Relaxed structures from a DFT study of these cases:
- bulk wurtzite AlN; stress-free
- bulk bcc Ta; stress-free
- a shorted capacitor of wurtzite AlN (0001) between Ta(110) electrodes; 8 cation planes thick, bcc Ta strained to fit the film, abrupt single-domain model

They can include metastable forms, forms that only their symmetry keeps from distorting, and reference structures, such as a clean host or a free molecule. Many lattices were held, and may come from another functional. Learned potentials proposed many of the starting structures, and made any amorphous part.

A periodic stack of film and electrode (64 Al, 64 N and 45 Ta atoms), relaxed in r2SCAN+rVV10 with its third lattice vector free:
173
Lattice="0 5.3705 0 -12.4027 0 0 3.9721 -1.3804 32.0808" pbc="T T T"
Al -6.145 0.105 0.001
Al -7.701 2.792 0.014
Al -4.605 2.803 0.003
N 0.044 0.133 1.812
N -10.812 2.825 1.847
N -1.495 2.807 1.815
N -9.252 0.131 1.883
N -6.134 0.122 1.89
N -3.034 0.12 1.851
N -7.697 2.809 1.901
N -4.577 2.804 1.879
Al -10.807 1.031 2.437
Al -1.487 1.024 2.444
Al 0.05 3.718 2.434
Al -7.697 1.016 2.472
Al -4.588 1.015 2.472
Al -9.256 3.708 2.459
Al -6.142 3.701 2.472
Al -3.032 3.702 2.457
N -10.805 1.025 4.335
N -1.494 1.028 4.334
N -3.038 3.709 4.344
N 0.048 3.714 4.33
N -7.694 1.018 4.361
N -4.588 1.02 4.357
N -9.252 3.706 4.352
N -6.139 3.704 4.36
Al -9.252 0.128 4.941
Al -3.038 0.127 4.949
Al 0.055 0.13 4.94
Al -10.803 2.814 4.938
Al -7.698 2.812 4.947
Al -1.491 2.814 4.946
Al -6.143 0.125 4.953
Al -4.59 2.812 4.952
N -9.25 0.132 6.834
N -6.143 0.13 6.842
N -3.041 0.129 6.838
N 0.054 0.13 6.831
N -10.801 2.816 6.831
N -7.697 2.816 6.839
N -4.591 2.815 6.84
N -1.493 2.814 6.835
Al -10.799 1.026 7.433
Al -7.698 1.025 7.433
Al -4.593 1.024 7.438
Al -1.493 1.025 7.437
Al -9.249 3.711 7.431
Al -6.145 3.709 7.437
Al -3.043 3.709 7.439
Al 0.056 3.711 7.435
N -10.8 1.027 9.323
N -7.697 1.026 9.324
N -4.596 1.024 9.327
N -1.496 1.025 9.326
N -9.249 3.712 9.323
N -6.146 3.71 9.326
N -3.045 3.709 9.326
N 0.053 3.712 9.325
Al -9.248 0.132 9.92
Al -6.148 0.13 9.922
Al -3.047 0.129 9.924
Al 0.054 0.131 9.923
Al -10.798 2.817 9.921
Al -7.698 2.817 9.921
Al -4.597 2.814 9.925
Al -1.496 2.815 9.924
N -9.246 0.136 11.81
N -6.146 0.129 11.812
N -3.047 0.124 11.813
N 0.054 0.131 11.813
N -10.796 2.821 11.81
N -7.695 2.818 11.811
N -4.596 2.81 11.814
N -1.496 2.812 11.813
Al -10.797 1.03 12.405
Al -7.693 1.029 12.409
Al -4.595 1.02 12.414
Al -1.5 1.021 12.412
Al -9.244 3.717 12.406
Al -6.144 3.71 12.412
Al -3.047 3.704 12.414
Al 0.053 3.71 12.409
N -7.688 1.036 14.301
N -4.593 1.012 14.306
N -1.504 1.011 14.301
N 1.607 1.038 14.296
N -9.239 3.727 14.298
N -6.138 3.709 14.304
N -3.048 3.692 14.303
N 0.05 3.709 14.299
Al -6.145 0.127 14.907
Al -3.05 0.105 14.909
Al 0.057 0.134 14.889
Al -9.242 0.151 14.893
Al -7.692 2.828 14.901
Al -4.597 2.798 14.909
Al -1.498 2.799 14.901
Al 1.611 2.833 14.889
N -6.146 0.124 16.8
N -3.045 0.07 16.808
N 0.077 0.129 16.773
N -9.228 0.178 16.782
N -7.685 2.845 16.792
N -4.596 2.774 16.803
N -1.484 2.771 16.794
N 1.631 2.852 16.776
Al -1.48 0.958 17.421
Al -7.676 1.062 17.422
Al 1.629 1.063 17.407
Al -3.037 3.636 17.447
Al -6.128 3.709 17.439
Al 0.074 3.699 17.407
Al -9.219 3.767 17.408
Al -4.589 0.985 17.452
Ta -6.313 0.079 19.845
Ta -7.752 2.914 19.822
Ta -9.192 0.428 19.85
Ta -4.92 2.595 19.907
Ta 1.788 3.404 19.919
Ta -3.547 -0.351 19.971
Ta 0.434 1.105 20.046
Ta -2.215 1.978 20.05
Ta -0.902 4.236 20.097
Ta -8.449 -0.942 22.175
Ta -7.078 1.49 22.168
Ta 2.588 2.03 22.216
Ta -5.707 3.944 22.214
Ta 1.216 -0.34 22.3
Ta -4.332 1.005 22.276
Ta -2.952 3.398 22.347
Ta -1.563 0.373 22.386
Ta -0.166 2.692 22.372
Ta -6.398 0.019 24.555
Ta -9.143 0.586 24.598
Ta -5.017 2.431 24.596
Ta -7.774 2.985 24.556
Ta -3.641 -0.531 24.661
Ta 0.528 1.198 24.718
Ta -2.251 1.856 24.703
Ta 1.888 3.569 24.654
Ta -0.859 4.215 24.729
Ta -8.435 -0.891 26.95
Ta -7.053 1.477 26.911
Ta -5.694 3.879 26.93
Ta -4.327 0.933 26.973
Ta 2.586 2.096 27.007
Ta -2.962 3.353 27.013
Ta 1.207 -0.295 27.078
Ta -1.587 0.365 27.06
Ta -0.183 2.711 27.081
Ta -7.771 2.87 29.225
Ta 3.266 0.525 29.287
Ta -0.849 -1.056 29.379
Ta -6.438 -0.117 29.397
Ta 0.531 1.27 29.415
Ta -3.674 -0.488 29.467
Ta -2.278 1.991 29.455
Ta -5.075 2.371 29.46
Ta 1.927 3.57 29.463
N 2.449 -0.361 31.329
N -8.398 2.349 31.375
N 0.919 2.332 31.386
N -0.622 -0.365 31.46
N -6.806 -0.323 31.484
N -5.257 2.336 31.534
N -2.173 2.293 31.548
N -3.71 -0.376 31.55
Al -8.378 -1.23 31.983
Al 2.47 1.442 32.002
Al -6.841 1.47 32.023
Al -5.274 -1.245 32.071
Al 0.909 -1.244 32.056
